Relaxed structures: P4/nmm WO3(001) on P4/nmm SmSF(001)

1 cell of WO3(001) on 2 of SmSF(001), with [010] along [110]; the film is strained by +3.1% and +3.1% in the plane and −4.1% along its normal. The learned potential PET-MAD placed the film on the substrate, for up to three pairs of terminations. DFT then relaxed up to 6 Å on each side of the interface, with the rest of the substrate held and the rest of the film rigid, and the same atoms of each slab alone.

The interface (12 F, 36 O, 12 S, 12 Sm and 12 W atoms), relaxed in r2SCAN+rVV10:
84
Lattice="3.8662 3.8662 0 -3.8662 3.8662 0 0 0 56" pbc="T T F"
S -1.927 3.867 6.626
S 1.939 3.867 6.626
Sm 0.008 1.929 7.556
Sm 0.008 5.796 7.556
F -1.93 1.934 9.061
F -3.859 3.866 9.061
F 0.007 3.866 9.061
F -1.93 5.8 9.061
Sm -1.935 3.866 10.584
Sm 1.931 3.866 10.584
S 0 1.933 11.389
S 0 5.799 11.389
S -1.933 3.866 13.407
S 1.933 3.866 13.407
Sm 0 1.933 14.266
Sm 0 5.799 14.266
F 0 0 15.825
F -1.933 1.933 15.825
F 1.933 1.933 15.825
F 0 3.866 15.825
Sm -1.933 3.866 17.384
Sm 1.933 3.866 17.384
S 0 1.933 18.242
S 0 5.799 18.242
S -1.933 3.866 20.261
S 1.933 3.866 20.261
Sm -0.005 1.932 21.124
Sm -0.005 5.799 21.122
F 1.921 1.93 22.667
F -0.014 3.867 22.672
F 3.859 3.864 22.657
F 1.918 5.802 22.664
Sm -1.959 3.864 24.157
Sm 1.906 3.865 24.29
S -0.031 1.904 25.155
S -0.02 5.823 25.166
O 1.747 3.819 26.666
W 1.495 3.67 28.36
O -0.338 3.814 28.4
O 1.633 1.838 28.497
O 1.645 5.79 28.509
O 3.617 3.818 28.59
W -2.338 3.695 28.79
O -2.178 3.761 30.53
O 1.565 3.852 30.47
W 1.405 3.942 32.265
O 1.551 1.906 32.402
O -0.366 3.862 32.427
O 3.509 3.878 32.38
O 1.534 5.776 32.447
W -2.452 3.914 32.519
O 1.679 3.843 34.265
O -2.248 3.882 34.325
W 1.408 3.915 36.061
O 3.509 3.878 36.141
O 1.551 1.906 36.163
O -0.366 3.862 36.188
O 1.534 5.776 36.208
W -2.452 3.914 36.281
O 1.679 3.843 38.026
O -2.248 3.882 38.086
W 1.408 3.915 39.822
O 1.551 1.906 39.924
O -0.366 3.862 39.949
O 3.509 3.878 39.902
W -2.452 3.914 40.042
O 1.534 5.776 39.969
O 1.679 3.843 41.788
O -2.248 3.882 41.847
W 1.408 3.915 43.583
O 1.551 1.906 43.685
O -0.366 3.862 43.71
O 3.509 3.878 43.663
O 1.534 5.776 43.73
W -2.452 3.914 43.803
O -2.28 3.84 45.612
O 1.689 3.78 45.564
W 1.541 3.911 47.298
O -0.238 3.812 47.555
O 1.639 5.688 47.571
O 1.631 1.932 47.689
O 3.516 3.817 47.707
W -2.367 3.949 47.79
O -2.149 3.75 49.457

The strained slab of P4/nmm WO3(001) alone (36 O and 12 W atoms), relaxed in r2SCAN+rVV10:
48
Lattice="3.8662 3.8662 0 -3.8662 3.8662 0 0 0 36" pbc="T T F"
O 1.648 3.839 6.591
W 1.449 3.693 8.263
O 1.582 1.844 8.429
O -0.401 3.829 8.366
O 1.59 5.812 8.441
O 3.571 3.834 8.501
W -2.38 3.72 8.759
O 1.521 3.867 10.448
O -2.252 3.769 10.495
W 1.352 3.953 12.23
O 1.497 1.915 12.38
O -0.42 3.871 12.405
O 3.455 3.887 12.358
O 1.48 5.785 12.425
W -2.506 3.923 12.497
O 1.624 3.852 14.243
O -2.302 3.891 14.303
W 1.354 3.924 16.039
O 1.497 1.915 16.141
O 3.455 3.887 16.119
O -0.42 3.871 16.166
O 1.48 5.785 16.186
W -2.506 3.923 16.259
O 1.624 3.852 18.004
O -2.302 3.891 18.064
W 1.354 3.924 19.8
O 1.497 1.915 19.902
O -0.42 3.871 19.927
O 3.455 3.887 19.88
O 1.48 5.785 19.947
W -2.506 3.923 20.02
O -2.302 3.891 21.825
O 1.624 3.852 21.765
W 1.354 3.924 23.561
O 3.455 3.887 23.641
O 1.497 1.915 23.663
O -0.42 3.871 23.688
O 1.48 5.785 23.708
W -2.506 3.923 23.781
O 1.634 3.789 25.542
O -2.334 3.849 25.59
W 1.487 3.92 27.276
O -0.292 3.821 27.533
O 1.584 5.697 27.549
O 1.577 1.941 27.667
O 3.462 3.826 27.685
W -2.421 3.958 27.768
O -2.203 3.759 29.435
